Relaxed structures: Pm-3m SrMg(110) on C2/c GdNbO4(110)

5 cells of SrMg(110) on 4 of GdNbO4(110), with [1-1-2] along [1-14]; the film is strained by +4.5% and −3.4% in the plane and +0.6% along its normal. The learned potential PET-MAD placed the film on the substrate, for up to three pairs of terminations. DFT then relaxed up to 6 Å on each side of the interface, with the rest of the substrate held and the rest of the film rigid, and the same atoms of each slab alone.

The interface (32 Gd, 20 Mg, 32 Nb, 128 O and 20 Sr atoms), relaxed in r2SCAN+rVV10:
232
Lattice="7.8414 6.1138 0 -4.6972 12.2277 0 0 0 43.2" pbc="T T F"
O 1.645 6.082 7.024
O 6.74 6.082 7.024
O -0.704 12.196 7.024
O 4.391 12.196 7.024
Gd 0.195 4.344 7.49
Gd 5.29 4.344 7.49
Gd -2.154 10.458 7.49
Gd 2.942 10.458 7.49
O 1.021 2.259 7.601
O -1.328 8.373 7.601
O 3.767 8.373 7.601
O 1.419 14.487 7.601
O 1.302 8.951 7.935
O 6.398 8.951 7.935
O -1.046 15.065 7.935
O 4.049 15.065 7.935
Nb -0.137 0.909 8.271
Nb -2.485 7.023 8.271
Nb 2.61 7.023 8.271
Nb 0.261 13.137 8.271
O -1.138 5.699 8.6
O 3.957 5.699 8.6
O -3.487 11.812 8.6
O 1.608 11.812 8.6
O 1.31 4.39 9.276
O -1.039 10.504 9.276
O 4.056 10.504 9.276
O 1.708 16.618 9.276
Nb 2.514 2.932 9.446
Nb 0.165 9.046 9.446
Nb 5.26 9.046 9.446
Nb 2.912 15.16 9.446
O 1.502 7.17 9.861
O 6.597 7.17 9.861
O -0.847 13.284 9.861
O 4.249 13.284 9.861
O 1.349 1.692 10.317
O -1 7.806 10.317
O 4.095 7.806 10.317
O 1.746 13.92 10.317
O -1.396 3.663 10.671
O 3.699 3.663 10.671
Gd -0.094 5.662 10.718
Gd 5.001 5.662 10.718
O -3.745 9.777 10.671
O 1.35 9.777 10.671
Gd -2.442 11.775 10.718
Gd 2.653 11.775 10.718
Gd -0.264 2.081 11.919
Gd -2.613 8.195 11.919
Gd 2.482 8.195 11.919
Gd 0.133 14.309 11.919
O 1.038 4.053 11.954
O -1.31 10.166 11.954
O 3.785 10.166 11.954
O 1.436 16.28 11.954
O -1.676 6.012 12.352
O 3.419 6.012 12.352
O -4.025 12.125 12.352
O 1.07 12.125 12.352
O 0.871 6.646 12.658
O 5.966 6.646 12.658
O -1.477 12.76 12.658
O 3.618 12.76 12.658
Nb 2.268 4.708 13.166
Nb -0.08 10.822 13.166
Nb 5.014 10.822 13.166
Nb 2.666 16.935 13.166
O 3.462 3.314 13.427
O 1.113 9.428 13.427
O 6.208 9.428 13.427
O 3.86 15.542 13.427
O 0.876 2.101 13.924
O -1.473 8.215 13.924
O 3.622 8.215 13.924
O 1.273 14.329 13.924
Nb -0.279 6.822 14.185
Nb 4.816 6.822 14.185
Nb -2.628 12.935 14.185
Nb 2.467 12.935 14.185
O 1.117 4.883 14.693
O 6.212 4.883 14.693
O -1.231 10.997 14.693
O 3.864 10.997 14.693
O -1.43 5.518 14.999
O 3.665 5.518 14.999
O -3.779 11.632 14.999
O 1.316 11.632 14.999
O 0.914 7.485 15.438
O 6.009 7.485 15.438
O -1.434 13.599 15.438
O 3.661 13.599 15.438
Gd -0.478 3.333 15.45
Gd -2.827 9.447 15.45
Gd 2.268 9.447 15.45
Gd -0.08 15.56 15.45
O 0.677 1.738 16.696
Gd 2.069 5.891 16.684
Gd 7.164 5.891 16.684
O -1.672 7.852 16.696
O 3.423 7.852 16.696
Gd -0.279 12.005 16.684
Gd 4.816 12.005 16.684
O 1.075 13.966 16.696
O 3.021 3.706 17.135
O 0.672 9.82 17.135
O 5.767 9.82 17.135
O 3.419 15.933 17.135
O 0.474 4.34 17.441
O 5.569 4.34 17.441
O -1.875 10.454 17.441
O 3.22 10.454 17.441
Nb 1.87 2.402 17.949
Nb -0.478 8.516 17.949
Nb 4.617 8.516 17.949
Nb 2.268 14.63 17.949
O 0.715 7.122 18.21
O 5.81 7.122 18.21
O -1.633 13.236 18.21
O 3.462 13.236 18.21
O -1.871 5.909 18.707
O 3.224 5.909 18.707
O -4.219 12.023 18.707
O 0.876 12.023 18.707
Nb -0.677 4.516 18.968
Nb 4.418 4.516 18.968
Nb -3.026 10.63 18.968
Nb 2.069 10.629 18.968
O 0.72 2.577 19.476
O -1.629 8.691 19.476
O 3.466 8.691 19.476
O 1.117 14.805 19.476
O 3.267 3.212 19.782
O 0.919 9.326 19.782
O 6.013 9.326 19.782
O 3.665 15.44 19.782
O 0.499 5.18 20.242
O 5.607 5.187 20.227
Gd 1.867 7.136 20.233
Gd 6.973 7.144 20.238
O -1.823 11.287 20.21
O 3.261 11.293 20.213
Gd -0.475 13.256 20.227
Gd 4.603 13.26 20.218
O 3.026 5.516 21.439
Gd 1.692 3.572 21.472
O -2.112 5.52 21.451
Gd -0.66 9.682 21.459
Gd 4.43 9.664 21.458
O -4.428 11.663 21.479
O 0.647 11.669 21.506
Gd 2.086 15.833 21.472
O -2.033 13.642 21.904
O 3.054 13.66 21.92
O 0.326 7.482 21.995
O 5.43 7.522 21.962
O -2.228 8.114 22.227
O 2.87 8.121 22.207
O 0.523 14.28 22.241
O 0.145 2.034 22.254
Nb -0.937 6.21 22.686
Nb 4.187 6.242 22.684
Nb -3.228 12.371 22.716
Nb 1.864 12.374 22.724
O -2.084 10.897 22.928
O 3.036 10.929 22.911
O 0.294 4.832 23.012
O 5.398 4.85 23.008
O 0.451 9.643 23.538
O 2.795 3.545 23.595
O 5.591 9.682 23.559
O 3.15 15.794 23.595
Nb 1.729 8.264 23.794
Nb 6.852 8.284 23.826
Nb -0.598 14.423 23.791
Nb 4.426 14.425 23.755
O 0.326 0.295 24.231
O 3.027 6.408 24.154
O -1.978 6.398 24.253
O 0.744 12.53 24.264
O -1.757 13.086 24.544
O 3.327 13.091 24.579
O 5.734 7.076 24.777
Gd -0.868 10.936 24.804
Gd 4.209 10.933 24.809
Gd 1.494 4.9 24.89
O 0.696 7.101 24.928
Gd 1.854 17.134 24.936
O 2.82 9.093 25.03
O -2.345 9.077 25.065
O 0.462 15.181 25.111
O 0.015 2.886 25.227
Sr -1.321 7.358 26.524
Sr 1.729 13.542 26.523
Sr 1.721 1.362 26.562
Sr 2.254 8.088 27.193
Sr 6.036 8.064 27.159
Mg -3.481 10.171 27.384
Mg 3.838 4.378 27.514
Mg -0.238 10.662 27.938
Mg 0.56 4.539 27.991
Mg 4.277 11.026 28.031
Mg 4.343 14.098 29.657
Mg -0.541 14.258 29.706
Sr 1.81 17.174 29.913
Mg 0.577 2.142 30.117
Mg 0.081 8.287 30.14
Mg 4.245 8.423 30.26
Sr 2.014 11.387 30.494
Sr -1.543 5.108 30.604
Sr 2.511 5.291 30.55
Sr -2.138 11.232 30.554
Sr 2.549 2.054 33.344
Sr -1.837 8.168 33.344
Sr 2.239 8.168 33.344
Sr 6.315 8.168 33.344
Sr 1.928 14.282 33.344
Mg 0.357 5.114 33.392
Mg 4.433 5.113 33.392
Mg -4.029 11.227 33.392
Mg 0.047 11.227 33.392
Mg 4.123 11.227 33.392
Mg 0.511 2.045 36.217
Mg 0.2 8.159 36.217
Mg 4.276 8.159 36.217
Mg -0.111 14.273 36.217
Mg 3.965 14.273 36.217
Sr -1.683 5.102 36.307
Sr 2.393 5.102 36.307
Sr 6.469 5.103 36.307
Sr -1.993 11.216 36.307
Sr 2.083 11.216 36.307

The strained slab of Pm-3m SrMg(110) alone (20 Mg and 20 Sr atoms), relaxed in r2SCAN+rVV10:
40
Lattice="7.8414 6.1138 0 -4.6972 12.2277 0 0 0 22.4" pbc="T T F"
Sr 2.554 2.056 6.759
Sr -1.832 8.17 6.759
Sr 2.244 8.17 6.759
Sr 6.32 8.17 6.759
Sr 1.933 14.284 6.759
Mg 0.36 5.113 6.871
Mg 4.436 5.113 6.871
Mg -4.027 11.227 6.871
Mg 0.049 11.227 6.871
Mg 4.125 11.227 6.871
Mg 0.517 2.061 9.662
Sr -1.677 5.118 9.74
Sr 2.399 5.118 9.74
Sr 6.475 5.118 9.74
Mg 0.206 8.175 9.662
Mg 4.282 8.175 9.662
Sr -1.988 11.232 9.74
Sr 2.088 11.232 9.74
Mg -0.104 14.289 9.662
Mg 3.971 14.289 9.662
Sr 2.553 2.063 12.678
Mg 0.361 5.123 12.726
Mg 4.437 5.123 12.726
Sr -1.834 8.177 12.678
Sr 2.242 8.177 12.678
Sr 6.318 8.177 12.678
Mg -4.025 11.236 12.726
Mg 0.051 11.236 12.726
Mg 4.127 11.236 12.726
Sr 1.932 14.291 12.678
Mg 0.514 2.054 15.551
Sr -1.679 5.112 15.641
Sr 2.397 5.112 15.641
Sr 6.473 5.112 15.641
Mg 0.204 8.168 15.551
Mg 4.28 8.168 15.551
Sr -1.99 11.225 15.641
Sr 2.086 11.225 15.641
Mg -0.107 14.282 15.551
Mg 3.969 14.282 15.551
